Relaxed surfaces of SrAg4Cd (P-6m2)

Miller indices refer to the conventional cell with roughly a = 5.7 Å, c = 4.5 Å. A slab's termination, or an adsorbate's site, needn't be the most stable one. Unless it was free, the lattice is the bulk crystal's, which may come from another functional.

A (10-10) slab (12 Ag, 3 Cd and 3 Sr atoms), relaxed in PBEsol with the first 6 atoms held:
18
Lattice="4.5386 0 0 0 5.7269 0 0 0 28.6256" pbc="T T F"
Ag 2.269 0 12.671
Sr 0 2.863 12.66
Ag 0 0 14.313
Ag 2.269 1.422 15.134
Ag 2.269 4.305 15.134
Cd 0 2.863 15.966
Sr 0 0 7.751
Ag 2.269 2.863 7.75
Ag 0 2.863 9.391
Ag 2.269 1.424 10.151
Ag 2.269 4.302 10.151
Cd 0 0 11.02
Sr 0 0 17.626
Ag 2.269 2.863 17.617
Ag 0 2.863 19.331
Ag 2.269 1.393 19.981
Ag 2.269 4.334 19.981
Cd 0 0 20.855

A (10-10) slab (12 Ag, 3 Cd and 3 Sr atoms), relaxed in PBEsol with the first 6 atoms held:
18
Lattice="4.5386 0 0 0 5.7269 0 0 0 28.6369" pbc="T T F"
Ag 0 0 12.66
Ag 2.269 1.422 13.481
Ag 2.269 4.305 13.481
Cd 0 2.863 14.313
Sr 0 0 15.966
Ag 2.269 2.863 15.977
Ag 0 2.863 7.944
Ag 2.269 1.491 8.651
Ag 2.269 4.236 8.651
Cd 0 0 9.11
Ag 2.269 0 11.023
Sr 0 2.863 11.015
Ag 0 2.863 17.613
Ag 2.269 1.454 18.445
Ag 2.269 4.273 18.445
Cd 0 0 19.249
Ag 2.269 0 20.885
Sr 0 2.863 20.878

A (11-21) slab (40 Ag, 10 Cd and 10 Sr atoms), relaxed in PBEsol with the first 14 atoms held:
60
Lattice="7.3072 0 0 -1.1496 14.5692 0 0 0 27.5086" pbc="T T F"
Ag 2.539 4.422 12.543
Ag 1.964 11.707 12.543
Ag 3.654 6.746 13.746
Ag 3.079 14.03 13.746
Cd 2.819 1.897 13.754
Ag 0.28 3.11 13.763
Ag 5.063 4.325 13.754
Sr 0 6.753 13.754
Cd 2.244 9.182 13.754
Ag -0.295 10.395 13.763
Ag 4.488 11.61 13.754
Sr -0.575 14.038 13.754
Ag 5.358 1.817 14.965
Ag 4.783 9.101 14.965
Ag 4.097 9.789 8.095
Cd 5.205 0.134 8.676
Cd 4.534 7.139 8.745
Sr 1.792 12.002 8.947
Ag 2.611 1.084 9.048
Ag -0.107 2.277 8.999
Sr 2.359 4.525 8.998
Ag 5.791 4.623 8.998
Ag 1.955 8.39 9.003
Ag -0.623 9.657 9.013
Ag 5.228 12.081 8.95
Ag -0.317 7.075 10.096
Ag -0.853 14.343 10.115
Ag 1.403 2.092 11.34
Cd -0.004 4.549 11.334
Ag 4.737 5.773 11.33
Sr 4.442 9.352 11.286
Cd -0.573 11.814 11.316
Ag 4.185 13.087 11.348
Sr 5.066 2.048 11.363
Ag 2.168 6.894 11.352
Ag 0.821 9.359 11.355
Ag 1.609 14.202 11.4
Ag 0.557 1.663 16.149
Ag -0.011 8.927 16.116
Ag 3.11 0.475 16.163
Sr 2.829 4.115 16.223
Ag 6.549 4.138 16.163
Cd 5.109 6.591 16.182
Ag 2.557 7.796 16.176
Sr 2.218 11.408 16.154
Ag 5.968 11.404 16.172
Cd 4.511 13.845 16.167
Ag 0.35 6.488 17.409
Ag -0.266 13.771 17.398
Ag 2.05 1.533 18.51
Ag 5.413 5.137 18.544
Ag 2.908 6.385 18.526
Ag 1.454 8.92 18.468
Sr 5.014 8.984 18.508
Ag 4.782 12.364 18.516
Ag 2.28 13.514 18.5
Sr 5.56 1.569 18.563
Cd 0.642 4.031 18.757
Cd 0.223 11.403 18.801
Ag 3.278 3.783 19.43

A (20-21) slab (40 Ag, 10 Cd and 10 Sr atoms), relaxed in PBEsol with the first 18 atoms held:
60
Lattice="10.7327 0 0 -3.0558 11.0385 0 0 0 26.2808" pbc="T T F"
Ag 2.311 3.611 11.327
Ag 0.783 9.13 11.327
Sr 7.677 2.125 12.052
Sr 6.149 7.644 12.052
Cd 2.311 0.64 12.778
Cd 0.783 6.159 12.778
Ag 4.23 2.667 13.135
Ag 3.471 5.407 13.135
Ag 2.702 8.186 13.135
Ag 1.943 10.927 13.135
Ag 8.827 5.415 13.15
Ag 7.299 10.934 13.15
Ag 6.149 4.673 13.503
Ag 4.621 10.193 13.503
Sr 0.783 3.188 14.228
Sr -0.745 8.707 14.228
Cd 6.149 1.702 14.954
Cd 4.621 7.222 14.954
Sr 0.148 0.041 7.936
Cd 2.282 9.576 8.23
Cd 3.78 3.985 8.349
Ag 1.199 3.114 8.843
Ag -0.393 9 8.831
Ag 7.237 0.537 8.865
Ag 6.401 3.13 8.934
Ag 5.543 6.125 8.935
Ag 4.929 8.778 8.857
Ag 9.127 2.557 9.224
Ag 7.599 8.025 9.23
Sr 3.921 1.053 9.913
Sr 2.295 6.611 9.852
Cd 7.822 5.147 10.261
Cd 6.111 10.596 10.645
Ag 0.365 1.593 10.982
Ag -0.351 4.336 10.976
Ag 5.017 4.363 11.004
Ag -1.127 7.148 10.974
Ag -1.917 9.865 10.969
Ag 3.423 9.857 10.988
Ag 3.473 0.973 15.285
Ag 8.885 0.975 15.303
Ag 8.068 3.712 15.272
Ag 1.913 6.466 15.25
Ag 7.311 6.48 15.272
Ag 6.608 9.251 15.284
Ag 0.828 0.238 15.584
Ag -0.79 5.71 15.792
Sr 3.021 9.766 16.431
Sr 4.658 4.236 16.508
Cd -0.777 3.007 17.228
Cd -2.163 8.052 17.238
Ag 1.379 4.765 17.335
Ag 0.567 7.641 17.333
Ag 1.938 2.062 17.362
Ag -0.343 10.258 17.35
Ag 7.368 1.834 17.473
Ag 5.796 7.741 17.46
Ag 4.68 1.278 17.724
Ag 3.241 6.848 17.654
Sr 6.878 10.816 18.268

A (11-20) slab (20 Ag, 5 Cd and 5 Sr atoms), relaxed in PBEsol:
30
Lattice="4.5386 0 0 0 9.9192 0 0 0 29.6975" pbc="T T F"
Ag 2.269 7.577 7.889
Cd 0 3.415 9.134
Sr 0 9.833 9.13
Ag 0 6.551 9.175
Ag 2.269 4.985 9.263
Ag 2.269 2.433 10.475
Ag 2.269 7.449 10.59
Ag 2.269 0.008 11.95
Ag 0 1.629 11.956
Sr 0 4.935 12.01
Cd 0 8.25 12.034
Ag 2.269 2.467 13.381
Ag 2.269 7.421 13.436
Sr 0 0.011 14.849
Cd 0 3.293 14.849
Ag 2.269 4.957 14.849
Ag 0 6.618 14.849
Ag 2.269 2.467 16.316
Ag 2.269 7.421 16.261
Ag 2.269 0.008 17.748
Ag 0 1.629 17.741
Sr 0 4.935 17.688
Cd 0 8.25 17.664
Ag 2.269 7.449 19.108
Ag 2.269 2.433 19.222
Ag 2.269 4.985 20.435
Ag 0 6.551 20.523
Cd 0 3.415 20.563
Sr 0 9.833 20.568
Ag 2.269 7.577 21.809
